Relaxed structures from a DFT study of the bcc W(110) / 4 atomic planes of rock-salt TiN(001) / bcc W(110) junction

They can include metastable forms and reference structures, such as a clean host or a free molecule. Learned potentials proposed many of the starting structures, and made any amorphous part.

The stack (N48Ti48W143), relaxed in r2SCAN under constraints:
239
Lattice="8.3103 0 0 3.8502 12.8571 0 0 0 42" pbc="T T F"
W 1.944 0.457 6.5
W 7.187 1.314 6.5
W 4.119 2.171 6.5
W 1.052 3.028 6.5
W 6.295 3.885 6.5
W 3.227 4.742 6.5
W 8.47 5.599 6.5
W 5.403 6.456 6.5
W 2.335 7.314 6.5
W 7.578 8.171 6.5
W 4.511 9.028 6.5
W 9.753 9.885 6.5
W 6.686 10.742 6.5
W 3.618 11.599 6.5
W 8.861 12.456 6.5
W 3.477 0.028 8.738
W 0.41 0.885 8.738
W 5.653 1.742 8.738
W 2.585 2.599 8.738
W 7.828 3.457 8.738
W 4.761 4.314 8.738
W 1.693 5.171 8.738
W 6.936 6.028 8.738
W 3.869 6.885 8.738
W 9.112 7.742 8.738
W 6.044 8.599 8.738
W 2.977 9.456 8.738
W 8.22 10.314 8.738
W 5.152 11.171 8.738
W 10.395 12.028 8.738
W 3.226 4.744 10.944
W 1.917 0.451 10.998
W 7.146 1.313 10.983
W 4.083 2.161 10.975
W 1.023 3.018 10.957
W 6.278 3.893 10.957
W 8.486 5.594 10.957
W 5.43 6.469 10.957
W 2.37 7.326 10.976
W 7.617 8.173 10.982
W 4.536 9.037 10.997
W 9.777 9.883 10.997
W 6.691 10.753 10.995
W 3.612 11.592 10.995
W 8.836 12.461 10.997
W 4.677 4.303 13.127
W 1.776 5.188 13.129
W 0.304 0.871 13.216
W 5.579 1.802 13.222
W 2.436 2.593 13.212
W 7.767 3.482 13.198
W 6.996 6.007 13.198
W 4.017 6.898 13.215
W 9.183 7.689 13.22
W 6.146 8.619 13.214
W 8.253 10.317 13.243
W 10.355 12.03 13.246
W 3.428 0.072 13.251
W 3.023 9.419 13.251
W 5.15 11.174 13.264
W 7.431 2.123 15.423
W 3.78 2.41 15.403
W 5.859 4.58 15.38
W 8.898 4.909 15.378
W 2.663 7.087 15.401
W 7.323 7.373 15.418
W 5.211 0.074 15.486
W 1.594 0.479 15.482
W 4.862 9.021 15.486
W 9.543 9.424 15.481
W 6.953 10.943 15.491
W 11.656 11.407 15.491
Ti 1.219 2.604 17.392
Ti 3.22 4.747 17.378
N 5.321 4.746 17.428
N 9.432 4.752 17.43
N 3.113 6.897 17.446
Ti 5.228 6.889 17.394
Ti 7.504 0.436 17.542
Ti 5.406 2.531 17.529
N 3.329 2.602 17.455
Ti 7.377 4.753 17.545
Ti 9.343 6.968 17.522
Ti 7.258 9.063 17.534
Ti 3.357 0.403 17.581
N 5.424 0.402 17.619
N 1.302 0.476 17.597
N 7.469 2.542 17.561
N 7.284 6.955 17.559
N 5.144 9.025 17.588
Ti 3.083 9.101 17.585
N 9.331 9.101 17.607
N 7.208 11.142 17.637
Ti 5.152 11.184 17.612
Ti 9.3 11.179 17.609
N 11.4 11.216 17.63
Ti 3.276 2.612 19.546
Ti 9.456 4.735 19.517
N 3.22 4.752 19.516
Ti 5.293 4.761 19.517
Ti 3.167 6.886 19.526
N 1.208 2.609 19.583
N 5.356 2.604 19.62
Ti 7.449 2.57 19.585
N 7.374 4.747 19.612
N 5.232 6.894 19.581
Ti 7.3 6.934 19.593
N 9.397 6.895 19.605
Ti 5.183 9.019 19.623
Ti 5.408 0.444 19.662
Ti 1.265 0.483 19.654
N 3.336 0.464 19.684
N 7.49 0.463 19.688
N 3.114 9.037 19.675
N 7.264 9.044 19.681
Ti 9.349 9.064 19.657
N 5.15 11.176 19.697
Ti 7.214 11.167 19.706
N 9.305 11.183 19.73
Ti 11.398 11.198 19.697
N 3.261 2.612 21.696
N 7.418 2.599 21.725
Ti 7.357 4.74 21.714
N 9.449 4.75 21.659
Ti 3.227 4.772 21.695
N 5.289 4.756 21.672
N 3.178 6.895 21.692
N 7.323 6.899 21.704
Ti 9.4 6.871 21.724
N 1.247 0.474 21.788
N 5.398 0.464 21.826
Ti 1.192 2.628 21.76
Ti 5.329 2.6 21.761
Ti 5.257 6.909 21.767
Ti 3.137 9.025 21.808
N 5.211 9.035 21.799
N 9.358 9.039 21.773
Ti 5.158 11.187 21.803
N 11.385 11.179 21.841
Ti 3.327 0.455 21.858
Ti 7.463 0.456 21.863
Ti 7.28 9.057 21.86
N 7.237 11.181 21.865
Ti 9.317 11.191 21.897
Ti 1.211 0.49 23.85
N 5.286 2.606 23.805
N 1.16 2.671 23.788
Ti 3.231 2.709 23.773
N 7.336 4.724 23.765
N 3.222 4.8 23.755
Ti 5.276 4.753 23.78
Ti 9.448 4.757 23.767
Ti 7.34 6.841 23.781
N 9.405 6.833 23.776
Ti 3.179 6.876 23.809
N 5.283 6.92 23.793
Ti 9.407 8.964 23.843
N 7.474 0.501 23.949
Ti 7.397 2.641 23.855
N 3.166 8.987 23.902
N 7.331 9.04 23.944
Ti 5.221 9.076 23.931
Ti 11.473 11.13 23.937
N 5.157 11.175 23.928
N 3.286 0.469 23.972
Ti 5.39 0.462 23.968
Ti 7.186 11.183 23.951
N 9.341 11.175 23.979
W 4.962 2.612 25.906
W 1.303 3.003 25.891
W 7.068 4.57 25.888
W 3.468 5.051 25.893
W 9.157 6.509 25.894
W 5.514 6.937 25.879
W 2.882 0.837 25.984
W 7.408 1.067 26.016
W 2.945 8.473 25.994
W 7.758 8.855 25.972
W 9.763 10.924 26.027
W 3.101 3.11 28.131
W 8.335 3.994 28.142
W 5.232 4.835 28.11
W 2.133 5.704 28.13
W 7.354 6.587 28.124
W 6.331 9.12 28.138
W 3.358 10.02 28.132
W 5.585 11.746 28.135
W 4.052 0.573 28.206
W 0.928 1.394 28.16
W 6.209 2.282 28.19
W 4.237 7.397 28.16
W 9.487 8.335 28.165
W 8.515 10.823 28.22
W 10.847 12.525 28.159
W 5.465 0.132 30.417
W 2.413 0.993 30.385
W 7.666 1.844 30.397
W 4.589 2.715 30.384
W 1.526 3.562 30.378
W 6.752 4.427 30.379
W 3.674 5.269 30.379
W 8.897 6.14 30.375
W 5.825 6.985 30.371
W 2.745 7.851 30.381
W 7.979 8.701 30.387
W 4.914 9.548 30.391
W 10.179 10.426 30.393
W 7.087 11.271 30.392
W 4.08 12.126 30.375
W 3.918 0.561 32.625
W 0.851 1.418 32.625
W 6.094 2.276 32.625
W 3.026 3.133 32.625
W 8.269 3.99 32.625
W 5.202 4.847 32.625
W 2.134 5.704 32.625
W 7.377 6.561 32.625
W 4.31 7.418 32.625
W 9.553 8.275 32.625
W 6.485 9.133 32.625
W 3.418 9.99 32.625
W 8.661 10.847 32.625
W 5.593 11.704 32.625
W 10.836 12.561 32.625
W 5.452 0.133 34.863
W 2.385 0.99 34.863
W 7.628 1.847 34.863
W 4.56 2.704 34.863
W 1.493 3.561 34.863
W 6.736 4.418 34.863
W 3.668 5.276 34.863
W 8.911 6.133 34.863
W 5.843 6.99 34.863
W 2.776 7.847 34.863
W 8.019 8.704 34.863
W 4.951 9.561 34.863
W 10.194 10.418 34.863
W 7.127 11.275 34.863
W 4.059 12.133 34.863

One of the parted halves (N48Ti48W72), relaxed in r2SCAN with the first 30 atoms held:
168
Lattice="8.3103 0 0 3.8502 12.8571 0 0 0 42" pbc="T T F"
W 6.777 0.429 6.5
W 3.709 1.286 6.5
W 0.642 2.143 6.5
W 5.885 3 6.5
W 2.817 3.857 6.5
W 8.06 4.714 6.5
W 4.993 5.571 6.5
W 1.925 6.429 6.5
W 7.168 7.286 6.5
W 4.101 8.143 6.5
W 9.343 9 6.5
W 6.276 9.857 6.5
W 3.209 10.714 6.5
W 8.451 11.571 6.5
W 5.384 12.428 6.5
W 0 0 8.738
W 5.243 0.857 8.738
W 2.175 1.714 8.738
W 7.418 2.571 8.738
W 4.351 3.429 8.738
W 1.283 4.286 8.738
W 6.526 5.143 8.738
W 3.459 6 8.738
W 8.702 6.857 8.738
W 5.634 7.714 8.738
W 2.567 8.571 8.738
W 7.81 9.429 8.738
W 4.742 10.286 8.738
W 9.985 11.143 8.738
W 6.918 12 8.738
W 3.71 1.286 10.945
W 6.761 0.436 10.957
W 0.659 2.135 10.957
W 5.915 3.011 10.957
W 2.853 3.866 10.974
W 8.102 4.715 10.983
W 5.02 5.577 10.996
W 1.951 6.425 10.995
W 7.174 7.293 10.994
W 4.096 8.135 10.994
W 9.319 9.003 10.996
W 6.25 9.851 10.996
W 11.479 10.713 10.983
W 8.417 11.562 10.974
W 5.355 12.418 10.957
W 5.163 0.846 13.13
W 2.259 1.725 13.129
W 8.247 0.023 13.203
W 7.484 2.549 13.202
W 4.502 3.437 13.214
W 1.366 4.228 13.219
W 6.637 5.158 13.217
W 3.512 5.955 13.243
W 8.744 6.857 13.243
W 10.839 8.571 13.242
W 7.76 9.472 13.243
W 4.635 10.27 13.217
W 9.906 11.2 13.219
W 6.77 11.991 13.214
W 5.636 7.714 13.252
W 6.327 1.144 15.387
W 1.096 1.433 15.386
W 3.167 3.603 15.407
W 7.819 3.893 15.426
W 3.457 11.538 15.426
W 8.108 11.825 15.407
W 5.342 5.554 15.475
W 10.032 5.948 15.475
W 7.436 7.483 15.481
W 3.84 7.947 15.481
W 9.554 9.482 15.475
W 5.933 9.875 15.475
Ti 3.714 1.287 17.356
Ti 5.719 3.422 17.374
Ti 5.559 12.009 17.373
N 1.618 1.286 17.475
N 5.81 1.287 17.476
Ti 7.869 1.287 17.541
N 3.607 3.424 17.485
Ti 1.528 3.492 17.517
Ti 7.742 5.585 17.527
Ti 3.536 9.845 17.526
Ti 9.75 11.938 17.516
N 7.671 12.006 17.485
N 7.776 3.482 17.592
Ti 3.578 5.625 17.573
N 5.631 5.556 17.6
N 9.823 5.629 17.621
Ti 5.638 7.715 17.578
N 7.695 7.674 17.629
Ti 9.795 7.715 17.571
N 3.583 7.756 17.629
Ti 7.7 9.805 17.572
N 9.765 9.802 17.621
N 5.646 9.875 17.599
N 11.812 11.949 17.592
N 3.714 1.286 19.538
Ti 1.646 1.273 19.589
Ti 5.783 1.299 19.588
N 7.87 1.286 19.625
N 1.576 3.427 19.618
Ti 3.657 3.405 19.586
N 5.722 3.422 19.591
N 5.557 12.008 19.591
Ti 7.622 12.024 19.585
N 9.703 12.003 19.617
Ti 7.789 3.451 19.653
Ti 5.669 5.543 19.666
N 3.6 5.569 19.659
N 7.751 5.572 19.662
Ti 9.835 5.583 19.684
Ti 3.574 7.736 19.707
N 5.639 7.715 19.677
Ti 7.705 7.694 19.706
N 9.794 7.715 19.686
Ti 9.754 9.847 19.684
N 3.528 9.858 19.662
Ti 5.61 9.887 19.667
N 7.679 9.861 19.659
Ti 11.8 11.979 19.651
N 1.639 1.282 21.728
Ti 3.715 1.289 21.743
N 5.791 1.289 21.729
Ti 7.871 1.288 21.748
N 3.661 3.422 21.737
N 7.619 12.009 21.738
Ti 1.585 3.415 21.756
Ti 5.733 3.42 21.771
N 7.813 3.426 21.76
Ti 3.608 5.558 21.782
N 5.686 5.567 21.782
Ti 7.762 5.562 21.799
N 9.841 5.568 21.791
N 3.562 7.713 21.805
Ti 5.639 7.717 21.803
N 7.718 7.714 21.805
Ti 9.796 7.718 21.808
Ti 3.518 9.865 21.798
N 5.594 9.863 21.781
Ti 7.671 9.869 21.782
N 9.749 9.862 21.79
Ti 5.546 12.007 21.77
Ti 9.696 12.012 21.756
N 11.777 12.004 21.76
Ti 1.641 1.283 23.743
Ti 5.79 1.289 23.743
Ti 3.662 3.418 23.753
Ti 7.817 3.417 23.762
Ti 5.688 5.56 23.783
Ti 9.845 5.558 23.785
Ti 3.564 7.716 23.796
Ti 7.717 7.713 23.796
Ti 5.593 9.869 23.782
Ti 9.745 9.871 23.786
Ti 7.619 12.011 23.753
Ti 11.773 12.011 23.762
N 3.715 1.285 23.905
N 7.87 1.286 23.92
N 1.588 3.421 23.928
N 5.737 3.419 23.933
N 5.544 12.011 23.932
N 9.693 12.009 23.927
N 3.611 5.564 23.95
N 7.766 5.563 23.961
N 5.64 7.714 23.967
N 9.795 7.714 23.968
N 3.514 9.868 23.962
N 7.67 9.866 23.951

One of the parted halves (W75), relaxed in r2SCAN with the first 30 atoms held:
75
Lattice="8.3103 0 0 3.8502 12.8571 0 0 0 42" pbc="T T F"
W 4.703 0.436 32.642
W 1.635 1.293 32.642
W 6.878 2.15 32.642
W 3.811 3.007 32.642
W 9.054 3.864 32.642
W 5.986 4.721 32.642
W 2.919 5.579 32.642
W 8.162 6.436 32.642
W 5.094 7.293 32.642
W 10.337 8.15 32.642
W 7.27 9.007 32.642
W 4.202 9.864 32.642
W 9.445 10.721 32.642
W 6.378 11.579 32.642
W 11.621 12.436 32.642
W 6.237 0.007 34.88
W 3.169 0.864 34.88
W 8.412 1.721 34.88
W 5.345 2.579 34.88
W 2.277 3.436 34.88
W 7.52 4.293 34.88
W 4.453 5.15 34.88
W 9.695 6.007 34.88
W 6.628 6.864 34.88
W 3.561 7.721 34.88
W 8.803 8.579 34.88
W 5.736 9.436 34.88
W 10.979 10.293 34.88
W 7.911 11.15 34.88
W 4.844 12.007 34.88
W 6.237 0.008 25.996
W 3.17 0.865 25.997
W 8.412 1.722 25.996
W 5.345 2.579 25.996
W 2.277 3.436 25.996
W 7.519 4.294 25.996
W 4.452 5.151 25.996
W 9.695 6.007 25.996
W 6.627 6.865 25.996
W 3.56 7.722 25.996
W 8.803 8.579 25.996
W 5.735 9.436 25.997
W 10.979 10.293 25.996
W 7.911 11.15 25.997
W 4.844 12.008 25.997
W 4.703 0.436 28.156
W 1.636 1.293 28.156
W 6.878 2.15 28.156
W 3.811 3.007 28.156
W 9.054 3.865 28.156
W 5.986 4.722 28.156
W 2.919 5.579 28.156
W 8.162 6.436 28.156
W 5.094 7.293 28.156
W 10.337 8.15 28.156
W 7.27 9.007 28.156
W 4.202 9.865 28.156
W 9.445 10.722 28.156
W 6.378 11.579 28.156
W 11.621 12.436 28.156
W 6.236 0.007 30.401
W 3.169 0.865 30.401
W 8.412 1.722 30.401
W 5.344 2.579 30.401
W 2.277 3.436 30.401
W 7.52 4.293 30.401
W 4.452 5.15 30.401
W 9.695 6.007 30.401
W 6.628 6.864 30.401
W 3.56 7.722 30.401
W 8.803 8.579 30.401
W 5.736 9.436 30.401
W 10.979 10.293 30.401
W 7.911 11.15 30.401
W 4.844 12.007 30.401
